Relaxed surfaces of Ti4SiN2 (P63/mmc)

Miller indices refer to the conventional cell with roughly a = 3.0 Å, c = 22.4 Å. A slab's termination, or an adsorbate's site, needn't be the most stable one. Unless it was free, the lattice is the bulk crystal's, which may come from another functional.

A (10-11) slab (16 N, 8 Si and 32 Ti atoms, net moment 3.5 μB), relaxed in r2SCAN with the first 28 atoms held:
56
Lattice="2.9892 0 0 1.4946 22.5039 0 0 0 27.9864" pbc="T T F"
N 2.989 7.926 11.574
Ti 1.495 2.65 11.832
Ti 2.989 11.544 11.993
N 1.495 19.128 12.003
Ti 1.495 6.666 12.297
Ti 2.989 0.242 12.422
Si 2.989 15.86 12.493
Si 2.989 4.559 12.922
Ti 2.989 20.177 12.993
Ti 1.495 13.753 13.118
N 1.495 1.291 13.412
Ti 2.989 8.875 13.422
Ti 1.495 17.769 13.583
N 2.989 12.494 13.841
N 1.495 7.628 14.146
Ti 2.989 2.352 14.404
Ti 1.495 11.246 14.565
N 2.989 18.83 14.574
Ti 2.989 6.368 14.869
Ti 2.989 22.449 14.993
Si 1.495 15.563 15.065
Si 1.495 4.261 15.493
Ti 1.495 19.879 15.565
Ti 2.989 13.455 15.689
N 2.989 0.994 15.984
Ti 1.495 8.578 15.993
Ti 2.989 17.471 16.154
N 1.495 12.196 16.412
Si 2.989 16.343 7.528
Ti 1.495 14.283 8.158
Ti 1.495 18.226 8.566
N 2.989 12.964 8.664
N 2.989 19.389 9.339
Ti 1.495 11.842 9.506
Si 1.495 16.115 9.98
Ti 1.495 0.504 10.079
Ti 1.495 20.384 10.322
Ti 2.989 14.021 10.593
N 2.989 1.69 10.799
Ti 1.495 9.224 11.064
Ti 2.989 18.055 11.059
N 1.495 12.797 11.305
N 2.989 7.325 16.682
Ti 1.495 2.066 16.927
Ti 2.989 10.897 16.922
N 1.495 18.431 17.187
Ti 1.495 6.1 17.394
Ti 1.495 22.241 17.664
Ti 2.989 19.617 17.907
Si 2.989 4.007 18.007
Ti 2.989 8.28 18.48
N 1.495 0.732 18.648
N 1.495 7.157 19.322
Ti 2.989 1.896 19.42
Ti 2.989 5.838 19.828
Si 1.495 3.779 20.459

A (10-10) slab (16 N, 8 Si and 32 Ti atoms, net moment 5.8 μB), relaxed in r2SCAN with the first 24 atoms held:
56
Lattice="2.9892 0 0 0 22.3546 0 0 0 26.7808" pbc="T T F"
Ti 1.495 1.243 11.665
Si 1.495 5.589 11.665
Ti 1.495 9.934 11.665
N 1.495 13.576 11.665
N 1.495 19.955 11.665
N 0 2.399 12.527
N 0 8.778 12.527
Ti 0 12.421 12.527
Si 0 16.766 12.527
Ti 0 21.111 12.527
Ti 1.495 3.567 13.39
Ti 1.495 7.61 13.39
Ti 1.495 14.745 13.39
Ti 1.495 18.787 13.39
Ti 0 1.243 14.253
Si 0 5.589 14.253
Ti 0 9.934 14.253
N 0 13.576 14.253
N 0 19.955 14.253
N 1.495 2.399 15.116
N 1.495 8.778 15.116
Ti 1.495 12.421 15.116
Si 1.495 16.766 15.116
Ti 1.495 21.111 15.116
Si 0 16.766 7.461
Ti 1.495 14.835 8.352
Ti 1.495 18.697 8.352
N 0 13.595 9
N 0 19.936 9
Ti 0 1.255 9.305
Ti 0 9.923 9.305
N 1.495 2.505 9.901
N 1.495 8.673 9.901
Ti 1.495 12.499 9.865
Ti 1.495 21.033 9.865
Si 1.495 16.766 10.019
Ti 0 3.559 10.843
Ti 0 7.619 10.843
Ti 0 14.737 10.852
Ti 0 18.795 10.852
Ti 0 3.559 15.929
Ti 0 7.618 15.929
Ti 0 14.736 15.938
Ti 0 18.796 15.938
Si 1.495 5.589 16.762
Ti 1.495 1.321 16.916
Ti 1.495 9.856 16.916
N 1.495 13.682 16.88
N 1.495 19.85 16.88
Ti 0 12.432 17.476
Ti 0 21.1 17.476
N 0 2.418 17.781
N 0 8.759 17.781
Ti 1.495 3.658 18.429
Ti 1.495 7.519 18.429
Si 0 5.589 19.32

A (0001) slab (4 N, 2 Si and 8 Ti atoms, net moment 2.1 μB), relaxed in r2SCAN:
14
Lattice="2.9892 0 0 -1.4946 2.5887 0 0 0 34.5678" pbc="T T F"
Ti 1.495 0.863 7.375
N 0 1.726 8.501
Ti 0 0 9.686
Si 1.495 0.863 11.701
Ti 0 0 13.723
N 0 1.726 14.888
Ti 1.495 0.863 16.043
Ti 0 1.726 18.525
N 1.495 0.863 19.679
Ti 0 0 20.845
Si 0 1.726 22.867
Ti 0 0 24.882
N 1.495 0.863 26.067
Ti 0 1.726 27.193

A (20-21) slab (32 N, 16 Si and 64 Ti atoms, net moment 9.6 μB), relaxed in r2SCAN with the first 60 atoms held:
112
Lattice="2.9892 0 0 1.4946 44.784 0 0 0 28.6989" pbc="T T F"
Ti 2.989 29.615 11.559
N 2.989 1.996 11.688
N 1.495 19.573 11.842
Ti 2.989 36.738 11.971
N 2.989 8.364 12.057
Ti 1.495 23.209 12.052
Ti 2.989 40.774 12.205
Ti 2.989 12.001 12.268
Si 1.495 27.547 12.303
Si 2.989 16.339 12.519
Ti 1.495 3.112 12.617
Ti 1.495 31.885 12.555
Ti 2.989 20.677 12.77
N 1.495 35.522 12.765
Ti 1.495 7.148 12.851
N 2.989 24.313 12.981
N 1.495 41.89 13.134
Ti 2.989 0.742 13.344
Ti 1.495 14.271 13.263
N 2.989 30.682 13.349
Ti 1.495 18.307 13.497
Si 2.989 5.08 13.596
Ti 2.989 34.318 13.56
Ti 2.989 9.418 13.847
Si 2.989 38.656 13.811
Ti 1.495 25.43 13.91
N 2.989 13.055 14.057
Ti 1.495 29.466 14.143
Ti 2.989 42.994 14.062
N 1.495 1.846 14.273
N 2.989 19.423 14.426
N 1.495 8.215 14.642
Ti 2.989 23.06 14.637
Ti 1.495 36.588 14.556
Ti 1.495 40.624 14.789
Ti 1.495 11.851 14.852
Si 2.989 27.398 14.888
Si 1.495 16.189 15.103
Ti 2.989 31.736 15.139
Ti 2.989 2.963 15.202
N 2.989 35.372 15.35
Ti 2.989 6.999 15.435
Ti 1.495 20.527 15.354
N 1.495 24.164 15.565
N 2.989 41.74 15.718
Ti 2.989 14.121 15.848
Ti 1.495 0.593 15.929
N 1.495 30.532 15.934
Ti 2.989 18.157 16.082
Ti 1.495 34.168 16.144
Si 1.495 4.931 16.18
Ti 1.495 9.269 16.431
Si 1.495 38.506 16.395
Ti 2.989 25.28 16.494
N 1.495 12.905 16.642
Ti 1.495 42.844 16.647
Ti 2.989 29.316 16.728
N 2.989 1.697 16.857
N 1.495 19.274 17.011
Ti 2.989 36.438 17.14
Si 2.989 16.537 7.536
Ti 1.495 14.517 8.282
Ti 1.495 18.478 8.465
Si 2.989 38.938 8.716
N 2.989 13.228 8.862
N 2.989 19.685 9.168
Ti 1.495 36.953 9.492
Ti 2.989 23.349 9.702
Ti 1.495 40.825 9.708
Ti 1.495 12.156 9.767
Si 1.495 16.45 9.997
Ti 1.495 20.735 10.093
N 2.989 35.683 10.081
Ti 2.989 32.019 10.195
N 1.495 24.565 10.363
N 2.989 42.018 10.435
Ti 2.989 14.393 10.727
N 1.495 30.733 10.704
Ti 1.495 34.551 10.902
Ti 1.495 0.809 11.004
Ti 2.989 18.449 10.961
Si 1.495 38.801 11.252
Ti 2.989 25.567 11.363
Ti 1.495 43.041 11.384
Ti 1.495 9.632 11.474
N 1.495 13.212 11.508
N 2.989 8.058 17.191
Ti 2.989 11.638 17.225
Ti 1.495 23.012 17.315
Ti 2.989 40.487 17.336
Si 1.495 27.253 17.447
Ti 1.495 2.821 17.737
Ti 2.989 20.461 17.695
Ti 1.495 31.502 17.797
Ti 1.495 6.876 17.972
N 1.495 35.321 17.995
N 2.989 24.036 18.264
N 1.495 41.488 18.336
Ti 2.989 34.034 18.503
Ti 2.989 0.535 18.606
N 2.989 30.371 18.618
Si 2.989 4.819 18.701
Ti 2.989 9.114 18.932
Ti 1.495 25.228 18.991
Ti 2.989 42.705 18.996
Ti 1.495 29.101 19.207
N 1.495 1.585 19.531
N 1.495 8.042 19.836
Si 2.989 27.115 19.983
Ti 2.989 2.792 20.233
Ti 2.989 6.753 20.416
Si 1.495 4.733 21.162

A (10-12) slab (20 N, 10 Si and 40 Ti atoms, net moment 6.3 μB), relaxed in r2SCAN with the first 30 atoms held:
70
Lattice="2.9892 0 0 0 22.9463 0 0 0 28.9912" pbc="T T F"
N 1.495 0.196 11.674
N 1.495 18.078 12.273
Si 0 14.776 12.394
Ti 0 7.731 12.534
Ti 0 1.139 12.779
Ti 1.495 12.612 12.779
N 1.495 6.41 13.114
Ti 1.495 21.626 13.095
N 0 11.279 13.356
Ti 0 19.009 13.374
Ti 0 5.077 13.691
Ti 1.495 16.55 13.691
Ti 1.495 9.959 13.936
Si 1.495 2.913 14.075
N 0 22.558 14.196
N 0 17.494 14.795
Si 1.495 14.192 14.916
Ti 1.495 7.147 15.056
Ti 1.495 0.555 15.301
Ti 0 12.028 15.301
N 0 5.826 15.636
Ti 0 21.042 15.617
N 1.495 10.695 15.878
Ti 1.495 18.425 15.896
Ti 1.495 4.493 16.213
Ti 0 15.966 16.213
Ti 0 9.374 16.457
Si 0 2.329 16.597
N 1.495 21.974 16.718
N 1.495 16.91 17.317
Si 0 15.775 7.508
Ti 1.495 13.671 7.918
N 0 12.307 8.278
Ti 1.495 22.56 8.34
Ti 1.495 17.529 8.748
Ti 1.495 11.096 8.984
N 0 0.708 9.111
N 0 18.583 9.64
Si 1.495 15.289 9.942
Ti 1.495 1.613 10.236
Ti 1.495 8.317 10.17
Ti 0 13.146 10.315
N 0 6.965 10.497
Ti 0 22.113 10.647
Ti 1.495 19.513 10.687
N 1.495 11.845 10.879
Ti 1.495 5.723 11.169
Ti 0 17.104 11.218
Si 0 3.509 11.401
Ti 0 10.51 11.414
Ti 0 6.595 17.578
Si 0 13.596 17.591
Ti 0 0.002 17.773
Ti 1.495 11.382 17.822
N 1.495 5.26 18.112
Ti 0 17.938 18.344
Ti 1.495 20.538 18.305
N 0 10.141 18.494
Ti 0 3.96 18.676
Ti 1.495 8.788 18.821
Ti 1.495 15.492 18.755
Si 1.495 1.816 19.05
N 0 21.469 19.352
N 0 16.398 19.881
Ti 1.495 6.009 20.007
Ti 1.495 22.523 20.243
N 0 4.798 20.713
Ti 1.495 17.491 20.651
Ti 1.495 3.434 21.073
Si 0 1.331 21.483

A (20-23) slab (36 N, 18 Si and 72 Ti atoms, net moment 13.5 μB), relaxed in r2SCAN with the first 75 atoms held:
126
Lattice="2.9892 0 0 1.4946 45.3786 0 0 0 29.8699" pbc="T T F"
Ti 2.989 22.659 11.574
Ti 1.495 8.754 11.786
Ti 2.989 13.641 11.759
Ti 1.495 29.079 11.813
Ti 2.989 33.967 11.787
Ti 1.495 20.061 11.999
N 1.495 41.538 12.226
Si 2.989 26.94 12.318
Ti 1.495 2.185 12.397
N 2.989 7.467 12.438
N 1.495 12.342 12.409
Ti 2.989 17.624 12.451
Si 2.989 38.248 12.53
N 1.495 23.65 12.622
Ti 1.495 45.127 12.849
Ti 1.495 36.109 13.034
Ti 1.495 6.169 13.089
Ti 2.989 11.056 13.062
Ti 2.989 31.221 13.061
Ti 2.989 42.529 13.274
N 1.495 18.627 13.501
Si 2.989 4.029 13.593
Ti 2.989 24.653 13.672
N 1.495 29.935 13.714
N 2.989 34.81 13.685
Ti 1.495 40.092 13.726
Si 2.989 15.337 13.806
N 1.495 0.739 13.897
Ti 1.495 22.216 14.125
Ti 2.989 8.311 14.337
Ti 1.495 13.198 14.31
Ti 1.495 33.524 14.337
Ti 2.989 28.636 14.364
Ti 2.989 19.618 14.549
N 2.989 41.095 14.776
Ti 2.989 1.742 14.947
Si 1.495 26.497 14.868
N 1.495 7.024 14.989
N 2.989 11.899 14.96
Ti 1.495 17.181 15.002
Si 1.495 37.805 15.081
N 2.989 23.207 15.173
Ti 2.989 44.684 15.4
Ti 2.989 5.726 15.639
Ti 1.495 10.613 15.612
Ti 1.495 30.778 15.612
Ti 2.989 35.666 15.585
Ti 1.495 42.086 15.824
Si 1.495 3.586 16.144
N 2.989 18.184 16.052
Ti 1.495 24.21 16.223
N 1.495 34.367 16.235
N 2.989 29.492 16.264
Ti 2.989 39.649 16.277
N 2.989 0.296 16.448
Si 1.495 14.894 16.356
Ti 2.989 21.773 16.675
Ti 1.495 7.867 16.887
Ti 2.989 12.755 16.86
Ti 1.495 28.193 16.915
Ti 2.989 33.081 16.888
Ti 1.495 19.175 17.1
N 1.495 40.652 17.327
Si 2.989 26.054 17.419
Ti 1.495 1.299 17.498
N 2.989 6.581 17.54
N 1.495 11.456 17.511
Ti 2.989 16.738 17.552
Si 2.989 37.362 17.631
N 1.495 22.764 17.723
Ti 1.495 44.241 17.95
Ti 1.495 35.223 18.136
Ti 1.495 5.283 18.19
Ti 2.989 10.17 18.163
Ti 2.989 30.335 18.162
Ti 2.989 18.392 7.461
Si 2.989 39.013 7.6
Ti 1.495 36.92 8.103
N 1.495 19.424 8.331
N 2.989 35.579 8.537
Si 2.989 16.136 8.564
Ti 1.495 40.838 8.742
Ti 1.495 23.037 9.257
Ti 1.495 34.417 9.316
Ti 1.495 14.064 9.373
Ti 2.989 20.393 9.372
N 2.989 41.95 9.579
N 2.989 12.709 9.774
Ti 1.495 17.991 9.949
N 2.989 24.181 10.049
Si 1.495 38.646 10.029
Ti 1.495 0.14 10.527
Ti 1.495 11.544 10.537
Ti 2.989 36.527 10.533
Ti 1.495 42.881 10.625
Ti 1.495 31.659 10.696
N 2.989 19.048 10.946
Ti 1.495 25.072 11.147
N 2.989 30.307 11.084
N 1.495 35.255 11.168
Ti 2.989 40.507 11.223
N 2.989 1.283 11.31
Si 1.495 15.78 11.269
Ti 2.989 41.693 18.176
N 1.495 17.642 18.635
Si 2.989 3.147 18.689
Ti 2.989 23.794 18.723
N 1.495 29.048 18.777
N 2.989 33.994 18.869
N 2.989 45.173 19.045
Ti 1.495 21.419 19.327
Ti 1.495 32.646 19.261
Ti 2.989 7.389 19.409
Ti 2.989 18.783 19.429
Ti 2.989 27.778 19.414
Ti 2.989 0.891 19.906
Si 1.495 25.659 19.915
N 1.495 6.221 20.174
N 2.989 22.355 20.367
Ti 2.989 4.871 20.597
Ti 1.495 29.894 20.63
Si 1.495 2.743 21.049
Ti 1.495 23.469 21.204
N 2.989 28.726 21.404
Ti 1.495 27.383 21.839
Si 2.989 25.293 22.347
